Relaxed structures from a DFT study of these cases:
- an O vacancy with added S near the interface of amorphous Al2O3 on amorphous InGaZnO4
- an O vacancy near the interface of amorphous Al2O3 on amorphous InGaZnO4

They can include metastable forms and reference structures, such as a clean host or a free molecule. Learned potentials proposed many of the starting structures, and made any amorphous part.

A periodic cell (Al52Ga20In20O157SZn20, charge +1, net moment 1 μB), relaxed in HSE06:
270
Lattice="11 0 0 0 11 0 0 0 25.6374" pbc="T T T"
Ga 8.265 3.746 0.14
S 9.526 6.875 0.16
O 7.615 9.584 0.201
O 0.054 9.769 0.281
In 2.902 4.015 0.492
O 5.85 7.329 0.527
Zn 6.754 0.229 0.621
Zn 3.616 0.566 0.691
O 1.641 7.9 0.883
In 3.816 7.699 0.997
O 7.994 5.402 1.144
O 5.948 3.332 1.167
O 4.052 5.548 1.217
Ga 5.983 5.492 1.163
In 0.604 6.185 1.257
In 9.247 9.083 1.349
Zn 0.211 2.839 1.467
O 9.301 3.049 1.504
O 3.03 2.226 1.597
O 3.311 9.88 1.588
O 0.376 0.876 1.668
Zn 1.431 9.715 1.877
O 5.575 0.435 2.159
O 1.085 4.411 2.229
Ga 5.898 2.187 2.567
O 8.807 10.657 2.664
O 9.39 7.685 2.939
Ga 10.427 0.356 3.149
O 6.318 5.783 3.073
Zn 8.396 5.955 3.078
O 4.383 7.867 3.064
Ga 2.945 2.058 3.435
Zn 8.912 2.947 3.402
In 4.396 10.004 3.423
O 1.055 6.748 3.475
O 0.422 9.74 3.542
O 7.256 2.026 3.778
O 4.673 2.737 3.874
Ga 1.377 4.864 4.011
O 2.961 0.37 4.104
Zn 5.012 4.783 4.11
Ga 10.759 7.991 4.081
Zn 2.932 7.186 4.177
O 9.222 4.635 4.259
O 10.14 1.63 4.381
O 1.772 3.004 4.435
In 6.083 7.502 4.423
O 6.176 9.565 4.377
In 7.65 0.021 4.467
O 3.185 5.275 4.576
Zn 1.691 10.192 5.025
O 3 8.809 5.176
O 7.884 7.002 5.292
Ga 5.697 2.416 5.56
O 6.167 4.201 5.609
Zn 0.105 2.79 5.664
O 0.796 4.866 5.831
O 10.801 8.091 5.867
O 8.962 10.188 5.867
In 8.25 5.043 6.011
O 6.667 0.98 6.097
O 5.067 6.835 6.146
In 2.747 3.985 6.339
O 4.097 2.272 6.558
Zn 0.328 6.444 6.813
In 8.779 8.255 6.782
O 1 10.692 6.783
In 3.896 8.262 6.991
Zn 2.743 0.874 7.118
In 9.955 0.406 7.207
O 1.453 2.515 7.191
O 9.723 2.508 7.155
Zn 5.62 5.376 7.411
O 9.477 6.25 7.449
O 4.23 10.354 7.366
O 1.845 7.539 7.65
O 7.446 4.45 7.836
Ga 0.905 9.135 7.816
In 6.381 10.843 7.816
O 7.051 8.836 7.887
O 3.943 4.468 7.967
Ga 4.335 2.706 8.533
O 10.191 8.939 8.492
O 8.351 0.391 8.568
In 8.027 2.573 8.568
O 6.012 1.918 8.668
In 0.222 3.046 8.806
O 3.275 1.157 9.089
Zn 8.568 5.529 9.058
O 4.221 8.298 9.1
O 10.862 0.989 9.328
O 5.89 6.072 9.307
O 1.969 9.698 9.322
Ga 3.871 10.185 9.251
Zn 2.252 7.58 9.642
O 9.452 3.826 9.669
In 6.298 8.109 9.677
Zn 1.584 0.475 9.999
O 1.625 3.904 10.026
O 5.609 10.443 9.961
Ga 9.982 7.966 10.099
O 8.319 7.096 10.229
O 4.461 3.4 10.374
Ga 4.675 5.259 10.393
O 0.458 6.952 10.426
In 9.31 0.242 10.547
Zn 5.97 1.42 10.596
O 7.906 1.786 10.732
O 3.179 6.368 10.808
Ga 2.805 2.992 11.187
O 9.738 9.378 11.312
O 2.063 1.375 11.598
In 1.191 5.343 11.628
In 9.152 3.088 11.723
O 3.391 9.308 11.835
Zn 7.493 6.362 11.989
Ga 4.214 7.478 12.003
O 5.91 8.418 11.971
O 5.402 5.892 12.052
O 5.152 1.231 12.301
O 10.967 3.675 12.296
Zn 5.041 10.311 12.265
O 10.074 1.021 12.498
O 8.087 4.644 12.478
O 2.796 4.185 12.555
Ga 0.884 1.212 12.971
Ga 9.802 8.906 13.109
O 8.293 7.774 13.251
Ga 2.29 9.091 13.318
Zn 4.326 4.838 13.446
O 0.54 8.259 13.43
O 3.237 7.331 13.526
Ga 5.926 2.011 13.723
O 0.578 5.604 13.655
O 7.789 2.181 13.788
Ga 6.674 8.446 13.793
O 1.506 10.727 13.868
O 5.867 3.815 14.047
Al 0.069 3.98 14.092
Al 7.727 4.061 14.097
O 6.252 10.196 14.054
O 0.85 2.389 14.334
O 9.516 9.984 14.565
Al 0.643 6.972 14.663
In 9.283 1.088 14.794
O 9.426 3.787 14.844
O 7.453 5.566 15.069
O 3.079 9.212 15.11
O 5.723 7.588 15.222
O 4.11 5.673 15.348
Al 3.62 7.485 15.331
O 5.324 1.438 15.41
O 10.19 7.248 15.602
Al 1.909 10.426 15.616
Al 6.178 10.912 15.665
O 3.058 3.364 15.806
Al 5.809 5.674 15.828
O 1.961 6.746 15.765
O 0.673 4.226 16.016
Al 9.815 8.989 16.033
Al 1.393 2.481 16.066
Al 2.446 5.016 16.077
Al 8.631 6.496 16.054
O 7.819 0.296 16.218
O 2.23 0.966 16.303
O 8.173 8.26 16.328
Al 4.582 2.744 16.43
O 0.449 9.661 16.366
O 10.509 1.852 16.485
Al 9.812 3.563 16.659
O 5.727 4.094 16.795
O 5.52 9.728 16.776
Al 6.503 8.203 16.914
O 8.068 2.8 17.218
O 8.95 5.141 17.181
O 6.676 6.376 17.349
O 3.951 7.636 17.284
Al 7.292 4.324 17.588
O 2.708 10.141 17.706
Al 7.875 1.146 17.763
O 2.505 5.173 17.849
Al 4.169 9.293 17.808
O 4.263 1.912 17.939
O 1.533 2.557 18.049
Al 2.619 1.016 18.144
Al 0.975 9.562 18.075
Al 2.719 6.842 18.319
O 10.328 3.506 18.472
O 1.367 7.921 18.547
O 10.185 9.07 18.549
O 6.463 0.506 18.632
Al 10.868 1.774 18.602
O 9.298 0.807 18.745
Al 1.164 4.268 18.667
O 6.75 8.476 18.686
O 0.841 0.195 18.814
O 0.142 5.718 18.946
Al 7.228 6.772 19.114
Al 9.469 5.016 19.222
O 7.498 4.72 19.296
O 8.959 6.806 19.331
Al 10.7 7.42 19.27
Al 5.088 1.445 19.464
O 4.556 9.329 19.58
Al 9.464 10.283 19.616
Al 6.374 9.94 19.759
O 3.361 0.798 19.892
O 3.471 6.7 19.93
O 5.946 6.349 20.271
O 0.439 1.915 20.428
O 6.01 2.782 20.357
O 1.903 4.212 20.364
O 7.985 10.145 20.472
Al 4.863 7.732 20.648
Al 0.916 0.198 20.695
Al 6.191 4.597 20.696
O 1.958 9.732 20.809
O 5.638 0.327 20.916
O 9.813 4.618 20.929
Al 3.672 10.322 20.949
O 0.1 7.476 21
Al 2.994 5.44 21.065
O 10.394 10.365 21.063
O 6.216 8.737 21.382
Al 1.284 2.975 21.485
O 4.402 4.472 21.607
Al 6.676 1.697 21.66
Al 0.106 5.739 21.745
Al 1.639 8.152 21.742
O 3.642 8.415 21.859
O 1.87 6.309 22.111
Al 7.57 9.59 22.092
O 7.204 4.846 22.183
O 8.277 2.371 22.256
Al 8.899 4.2 22.414
O 0.929 0.446 22.514
O 2.64 2.367 22.534
O 0.509 4.012 22.648
O 3.806 10.918 22.733
Al 4.147 3.217 22.824
Al 10.576 10.192 22.829
O 9.801 5.969 22.94
O 9.053 9.041 22.936
O 7.196 0.172 22.981
O 5.568 2.146 23.012
Al 2.382 0.754 23.327
O 4.982 6.56 23.341
O 0.785 8.855 23.317
Al 4.35 8.146 23.439
Al 5.391 0.117 23.543
Al 6.463 5.741 23.535
Al 9.164 7.402 23.552
Al 8.473 1.373 23.733
O 7.466 7.188 23.934
O 5.613 9.327 24.001
O 9.906 0.402 24.129
O 9.377 3.734 24.221
Al 0.181 3.813 24.335
O 4.119 3.423 24.574
O 3.182 8.39 24.681
O 6.603 4.477 24.787
O 1.979 0.014 24.919
Al 1.549 9.024 24.941
Al 5.779 2.757 24.988
Al 6.674 8.35 25.038
O 5.154 0.895 25.144
O 7.521 1.946 25.143
O 0.617 2.332 25.167
O 1.19 4.923 25.282
Al 0.265 0.587 25.459

A periodic cell (Al52Ga20In20O157SZn20, charge +4), relaxed in HSE06:
270
Lattice="11 0 0 0 11 0 0 0 25.6374" pbc="T T T"
O 9.785 7.926 0.016
O 0.563 10.002 0.009
O 7.566 9.553 0.1
In 2.915 3.81 0.433
O 5.915 7.277 0.638
In 9.46 10.122 0.558
Zn 3.582 0.524 0.763
O 1.567 7.794 0.857
Zn 6.358 10.667 0.91
In 3.857 7.647 0.993
O 5.771 3.134 1.078
Ga 5.788 5.356 1.06
S 9.451 6.751 1.055
O 3.925 5.486 1.17
In 0.817 5.979 1.3
O 10.85 0.926 1.392
Zn 10.915 2.925 1.392
O 9.124 3.748 1.514
O 3.37 9.738 1.567
O 2.983 2.162 1.69
Zn 1.496 9.601 1.776
O 5.357 0.336 2.299
O 1.062 4.203 2.289
Ga 5.856 2.093 2.544
O 9.348 7.387 2.523
O 8.833 10.429 2.545
O 6.38 5.5 2.852
Ga 10.371 0.262 3.096
O 4.394 7.72 3.083
O 7.395 1.812 3.445
Zn 8.915 2.912 3.389
Zn 8.212 5.746 3.417
O 1.067 6.65 3.399
O 0.409 9.653 3.371
Ga 2.925 2.011 3.516
In 4.252 9.881 3.55
Ga 10.775 7.906 3.842
O 4.699 2.63 3.91
O 2.787 0.283 4.05
Ga 1.376 4.744 4.039
Zn 5.036 4.679 4.078
O 10.213 1.614 4.243
Zn 2.94 7.062 4.216
O 9.298 4.497 4.374
In 6.018 7.445 4.439
O 6.12 9.492 4.374
In 7.594 10.935 4.384
O 3.205 5.176 4.53
O 1.784 2.94 4.557
Zn 1.564 10.105 5.03
O 7.858 6.842 5.099
O 2.947 8.76 5.094
O 6.231 4.124 5.547
O 10.602 7.961 5.593
Ga 5.599 2.391 5.658
Zn 0.069 2.745 5.681
O 0.818 4.899 5.842
O 8.944 10.179 5.773
O 6.609 0.939 5.982
In 8.298 4.875 6.129
O 4.997 6.793 6.137
In 2.695 3.98 6.411
O 4.019 2.252 6.597
In 8.739 8.226 6.699
Zn 0.272 6.499 6.752
O 0.924 10.657 6.763
In 3.832 8.255 6.975
O 9.615 2.527 7.074
In 9.889 0.41 7.17
Zn 2.663 0.863 7.157
O 1.378 2.505 7.234
O 4.142 10.336 7.322
O 9.408 6.24 7.407
Zn 5.592 5.407 7.47
O 1.761 7.605 7.588
In 6.345 10.807 7.735
O 6.991 8.774 7.755
O 7.364 4.433 7.902
Ga 0.883 9.207 7.946
O 3.943 4.452 7.974
O 10.139 8.89 8.43
O 8.308 0.36 8.517
O 5.975 1.87 8.626
In 7.986 2.546 8.611
Ga 4.312 2.694 8.591
In 0.191 3.049 8.86
O 3.262 1.126 9.107
Zn 8.522 5.524 9.094
O 4.156 8.281 9.064
Ga 3.846 10.17 9.243
O 10.843 0.963 9.263
O 5.857 6.106 9.33
O 1.937 9.716 9.393
Zn 2.234 7.523 9.621
O 9.419 3.813 9.668
In 6.275 8.145 9.652
O 5.642 10.369 9.831
Zn 1.56 0.512 10.042
O 1.619 3.9 10.049
Ga 9.957 7.941 10.079
O 8.282 7.108 10.211
O 4.452 3.409 10.391
Ga 4.674 5.268 10.441
O 0.435 6.917 10.373
In 9.305 0.221 10.513
Zn 5.98 1.288 10.568
O 7.886 1.761 10.695
O 3.17 6.372 10.829
Ga 2.805 3.011 11.229
O 9.738 9.361 11.271
O 2.069 1.394 11.628
In 1.164 5.337 11.65
In 9.113 3.044 11.769
O 3.389 9.339 11.842
Zn 7.484 6.375 12.005
Ga 4.209 7.496 12.018
O 5.893 8.442 11.99
O 5.399 5.904 12.082
O 5.183 1.206 12.285
O 10.938 3.664 12.32
O 10.074 1.015 12.383
Zn 4.983 10.31 12.435
O 8.095 4.66 12.491
O 2.782 4.197 12.593
Ga 0.844 1.218 12.959
Ga 9.793 8.934 13.081
O 8.292 7.796 13.25
Ga 2.265 9.106 13.312
O 0.524 8.266 13.405
Zn 4.329 4.84 13.471
O 3.221 7.358 13.532
Ga 5.96 2.01 13.701
O 0.559 5.598 13.669
O 7.831 2.192 13.754
Ga 6.674 8.449 13.808
O 1.467 10.736 13.86
O 5.874 3.806 14.054
Al 0.017 3.985 14.118
Al 7.718 4.091 14.116
O 6.247 10.199 14.092
O 0.667 2.319 14.387
O 9.513 10.035 14.532
Al 0.635 6.986 14.646
In 9.314 1.147 14.849
O 9.388 3.805 14.903
O 7.44 5.591 15.098
O 3.052 9.24 15.115
Al 3.604 7.51 15.33
O 5.725 7.606 15.252
O 5.343 1.458 15.394
O 4.103 5.689 15.352
O 10.18 7.274 15.576
Al 1.862 10.441 15.605
Al 6.198 10.942 15.693
O 3.029 3.365 15.785
O 1.945 6.767 15.763
Al 5.796 5.702 15.861
O 0.65 4.233 16.023
Al 9.796 9.012 15.975
Al 1.353 2.491 16.089
Al 2.428 5.028 16.053
Al 8.643 6.512 16.061
O 7.842 0.337 16.244
O 2.182 0.972 16.311
O 8.176 8.278 16.35
Al 4.581 2.771 16.396
O 0.407 9.683 16.394
O 10.489 1.893 16.602
Al 9.791 3.607 16.725
O 5.72 4.116 16.818
O 5.537 9.763 16.811
Al 6.501 8.219 16.93
O 8.961 5.192 17.23
O 8.07 2.849 17.269
O 3.944 7.676 17.259
O 6.668 6.382 17.403
Al 7.287 4.376 17.626
O 2.687 10.165 17.742
Al 7.902 1.189 17.79
O 2.468 5.207 17.82
Al 4.156 9.327 17.796
O 4.256 1.913 17.899
Al 2.605 1.037 18.134
O 1.522 2.577 18.069
Al 0.953 9.582 18.101
Al 2.714 6.871 18.274
Al 10.868 1.806 18.623
O 10.326 3.556 18.583
O 1.372 7.942 18.603
O 6.488 0.545 18.659
Al 1.179 4.295 18.682
O 6.75 8.486 18.713
O 10.216 9.098 18.661
O 9.296 0.863 18.818
O 0.831 0.216 18.875
O 0.173 5.726 19.133
Al 7.25 6.8 19.143
Al 9.478 5.063 19.336
Al 5.075 1.477 19.416
O 7.52 4.71 19.367
O 8.971 6.837 19.382
Al 10.711 7.452 19.351
O 4.569 9.353 19.58
Al 6.405 9.965 19.744
Al 9.51 10.342 19.667
O 3.551 6.71 19.839
O 3.361 0.849 19.888
O 2.055 4.184 20.285
O 6.009 6.37 20.345
O 5.966 2.779 20.395
O 0.479 1.942 20.516
O 8.014 10.146 20.492
Al 4.897 7.759 20.59
Al 0.962 0.24 20.745
Al 6.17 4.613 20.726
O 5.601 0.297 20.894
O 2.027 9.791 20.899
Al 3.748 10.396 20.92
Al 3.058 5.461 20.97
O 0.086 7.528 21.093
O 10.427 10.447 21.136
O 9.694 4.854 21.164
Al 1.415 3.037 21.442
O 6.238 8.73 21.413
Al 6.605 1.62 21.626
O 4.462 4.555 21.622
Al 1.722 8.146 21.698
Al 0.174 5.829 21.883
O 3.691 8.291 21.87
O 1.964 6.332 22.027
Al 7.653 9.491 22.071
O 8.278 2.182 22.175
Al 8.757 3.926 22.304
O 7.134 4.686 22.304
O 2.776 2.4 22.429
O 0.635 4.09 22.566
O 0.97 0.433 22.715
O 3.863 10.853 22.745
Al 4.26 3.259 22.793
Al 10.67 10.139 22.845
O 7.178 0.028 23.002
O 9.142 9.034 22.986
O 5.612 2.087 23.051
Al 2.536 0.859 23.277
O 0.824 8.775 23.284
Al 4.374 8.019 23.442
O 10.508 6.174 23.545
O 5.186 6.533 23.622
Al 5.424 10.903 23.588
Al 8.394 1.202 23.674
Al 6.666 5.725 23.656
Al 9.458 7.495 23.789
O 9.297 3.951 24.024
O 7.757 7.098 24.043
O 5.605 9.175 24.057
Al 0.116 4.219 24.206
O 9.841 0.31 24.265
O 4.269 3.432 24.553
O 3.184 8.283 24.678
Al 1.5 8.631 24.886
O 2.28 0.859 24.982
O 7.557 2.018 25.007
Al 5.726 2.438 25.009
Al 6.708 8.177 25.019
O 0.274 2.643 25.11
O 5.234 0.685 25.196
Al 0.51 0.893 25.247
O 6.837 4.788 25.187
O 1.37 4.962 25.247
Ga 8.283 3.653 25.561

A periodic cell (Al52Ga20In20O158Zn20), relaxed in r2SCAN:
270
Lattice="11 0 0 0 11 0 0 0 25.6374" pbc="T T T"
O 7.596 9.483 0.235
Ga 8.3 3.74 0.324
O 0.29 9.917 0.251
In 2.582 3.947 0.503
Zn 6.926 0.245 0.664
Zn 3.567 0.532 0.679
O 5.722 7.185 0.656
Ga 5.708 5.3 1.087
O 8.984 5.317 1.086
In 3.593 7.513 1.084
O 1.404 7.715 1.127
In 9.428 9.088 1.083
O 5.876 3.222 1.183
In 10.964 6.137 1.16
O 3.853 5.386 1.316
O 3.1 2.197 1.634
O 9.077 2.651 1.625
O 3.367 9.794 1.581
Zn 10.982 2.884 1.653
O 0.411 0.964 1.761
Zn 1.492 9.636 1.844
O 0.939 4.46 2.175
O 5.814 0.277 2.316
O 9.677 7.517 2.539
O 8.838 10.557 2.543
Ga 5.828 2.095 2.576
O 6.42 5.551 2.871
Zn 8.47 5.784 2.951
Ga 10.412 0.289 3.141
O 4.346 7.697 3.092
Ga 2.877 2.01 3.432
Zn 8.874 2.834 3.539
O 0.443 9.705 3.504
In 4.331 9.877 3.466
O 1.111 6.703 3.695
O 7.176 2.04 3.842
O 4.626 2.667 3.892
Zn 5.024 4.681 3.989
Ga 1.364 4.857 3.964
Ga 10.781 7.95 3.97
O 2.943 0.339 4.134
In 7.464 10.91 4.226
O 9.353 4.529 4.255
Zn 2.927 7.108 4.288
In 6.083 7.327 4.304
O 1.657 2.984 4.35
O 10.112 1.437 4.544
O 6.083 9.396 4.454
O 3.232 5.169 4.559
O 7.967 6.902 5.033
Zn 1.652 10.164 5.029
O 3.02 8.825 5.138
Ga 5.745 2.393 5.515
O 6.199 4.204 5.536
Zn 0.129 2.898 5.648
O 8.814 10.077 5.625
O 10.706 8.09 5.764
O 0.853 4.87 5.875
O 6.663 0.905 6.018
In 8.294 4.983 5.967
O 5.087 6.8 6.116
In 2.799 4.016 6.357
O 4.148 2.301 6.567
In 9.824 0.509 6.694
Zn 0.324 6.498 6.73
In 8.738 8.222 6.667
O 0.898 10.722 6.733
In 3.938 8.281 6.948
Zn 2.755 0.892 7.086
O 9.73 2.613 7.067
O 1.503 2.504 7.166
O 4.198 10.378 7.332
Zn 5.656 5.368 7.37
O 9.444 6.245 7.385
O 1.811 7.623 7.591
In 6.412 10.816 7.743
O 7.434 4.429 7.804
O 7.033 8.787 7.807
Ga 0.853 9.225 7.85
O 3.992 4.492 8.016
O 8.459 0.401 8.354
In 8.071 2.558 8.532
Ga 4.386 2.699 8.529
O 10.147 8.905 8.477
O 6.053 1.884 8.642
In 0.251 3.06 8.775
Zn 8.541 5.525 9.022
O 3.32 1.156 9.096
O 4.214 8.301 9.07
Ga 3.881 10.194 9.23
O 5.928 6.088 9.268
O 1.958 9.729 9.324
O 10.941 1.087 9.425
O 9.46 3.839 9.648
Zn 2.252 7.57 9.569
In 6.317 8.129 9.659
O 5.675 10.403 9.88
Zn 1.635 0.51 10.034
O 1.678 3.906 10.008
Ga 9.987 7.926 10.065
O 8.317 7.079 10.213
Ga 4.685 5.267 10.322
In 9.367 0.172 10.371
O 4.522 3.397 10.377
O 0.477 6.931 10.379
Zn 6.013 1.357 10.557
O 7.95 1.699 10.65
O 3.189 6.378 10.761
Ga 2.86 3.003 11.185
O 9.752 9.357 11.269
O 2.156 1.382 11.64
In 1.199 5.333 11.6
In 9.168 3.013 11.7
O 3.402 9.343 11.791
O 5.42 5.907 12.007
Zn 7.5 6.342 11.959
Ga 4.223 7.491 11.957
O 5.913 8.45 11.967
O 5.181 1.22 12.259
O 10.984 3.648 12.282
Zn 5.043 10.312 12.307
O 8.12 4.628 12.438
O 10.078 1.002 12.499
O 2.814 4.203 12.556
Ga 0.887 1.245 12.94
Ga 9.807 8.926 13.073
O 8.307 7.768 13.226
Ga 2.295 9.12 13.28
Zn 4.352 4.871 13.418
O 0.55 8.276 13.393
O 3.253 7.358 13.49
O 0.557 5.616 13.625
Ga 5.943 2.019 13.684
O 7.806 2.193 13.742
Ga 6.692 8.448 13.78
O 1.502 10.748 13.846
O 5.878 3.825 14.009
Al 0.061 3.992 14.081
Al 7.736 4.082 14.068
O 6.266 10.205 14.053
O 0.831 2.393 14.336
O 9.513 9.976 14.548
Al 0.645 6.989 14.629
In 9.321 1.094 14.751
O 9.417 3.808 14.846
O 7.453 5.598 15.044
O 3.096 9.246 15.079
O 5.727 7.62 15.222
O 4.122 5.7 15.325
Al 3.635 7.52 15.307
O 5.336 1.457 15.379
O 10.203 7.262 15.591
Al 1.918 10.453 15.589
O 1.971 6.777 15.724
Al 6.196 10.933 15.664
O 3.061 3.388 15.785
Al 5.816 5.716 15.831
O 0.675 4.255 16.001
Al 8.645 6.509 16.039
Al 9.823 9.006 16.027
Al 1.389 2.505 16.061
Al 2.453 5.046 16.054
O 7.843 0.317 16.207
O 2.237 0.991 16.291
O 8.181 8.272 16.331
Al 4.593 2.769 16.396
O 0.459 9.689 16.355
O 10.508 1.875 16.493
Al 9.788 3.573 16.668
O 5.731 4.121 16.773
O 5.529 9.76 16.788
Al 6.515 8.235 16.932
O 8.058 2.823 17.236
O 8.927 5.161 17.186
O 3.954 7.672 17.278
O 6.65 6.408 17.368
Al 7.269 4.344 17.621
O 2.732 10.176 17.712
Al 7.898 1.159 17.765
O 2.51 5.21 17.83
Al 4.187 9.318 17.843
O 4.287 1.949 17.916
O 1.534 2.592 18.037
Al 2.631 1.057 18.134
Al 0.987 9.599 18.068
Al 2.728 6.877 18.318
O 10.319 3.53 18.487
O 1.372 7.957 18.54
O 6.481 0.545 18.633
Al 10.878 1.799 18.628
Al 1.16 4.309 18.649
O 10.192 9.112 18.562
O 6.753 8.517 18.709
O 0.865 0.221 18.822
O 9.313 0.829 18.762
O 0.126 5.758 18.891
Al 7.208 6.803 19.149
Al 9.461 5.062 19.212
O 7.472 4.758 19.329
O 8.948 6.849 19.325
Al 10.702 7.454 19.27
Al 5.116 1.53 19.461
O 4.554 9.353 19.629
Al 9.479 10.316 19.658
Al 6.382 9.983 19.788
O 3.333 0.908 19.883
O 3.456 6.745 19.932
O 1.887 4.247 20.343
O 5.95 6.402 20.345
O 0.449 1.935 20.437
O 5.994 2.815 20.446
O 7.991 10.187 20.511
Al 0.975 0.216 20.713
Al 4.842 7.775 20.738
Al 6.159 4.636 20.788
O 2.069 9.771 20.848
O 5.565 0.367 20.869
O 9.776 4.72 20.941
Al 3.758 10.492 20.938
O 0.114 7.492 21
Al 2.954 5.485 21.056
O 10.445 10.389 21.087
Al 1.302 3.004 21.481
O 6.2 8.788 21.457
O 4.383 4.584 21.633
Al 6.602 1.67 21.815
Al 0.06 5.796 21.813
Al 1.669 8.185 21.775
O 3.615 8.241 22.009
Al 7.593 9.621 22.137
O 8.273 2.347 22.249
O 1.828 6.286 22.155
O 7.197 4.865 22.3
Al 8.882 4.201 22.392
O 1.007 0.491 22.529
O 2.7 2.469 22.505
O 0.436 3.979 22.64
O 3.87 10.938 22.754
Al 4.15 3.385 22.921
Al 10.614 10.256 22.875
O 6.985 0.109 23
O 9.064 9.085 22.991
O 5.62 2.417 23.122
O 9.792 5.952 23.09
Al 2.476 0.865 23.311
O 0.774 8.873 23.278
O 5.035 6.437 23.604
Al 4.157 7.908 23.636
Al 6.59 5.762 23.715
Al 5.352 10.829 23.735
Al 9.287 7.473 23.77
Al 8.716 1.731 23.871
O 10.008 0.535 24.191
O 9.319 3.545 24.207
O 7.59 7.169 24.198
Al 0.107 3.933 24.337
O 5.375 9.125 24.252
O 4.069 3.485 24.69
O 2.841 8.051 24.766
O 2.154 0.538 24.971
Al 5.724 2.655 25.021
Al 1.056 8.401 25.016
O 6.701 4.604 25.097
O 5.2 0.819 25.214
O 7.511 1.951 25.178
O 1.009 5.149 25.21
O 10.276 7.673 25.235
Al 6.575 8.228 25.21
O 0.583 2.576 25.357
Al 0.451 0.746 25.521
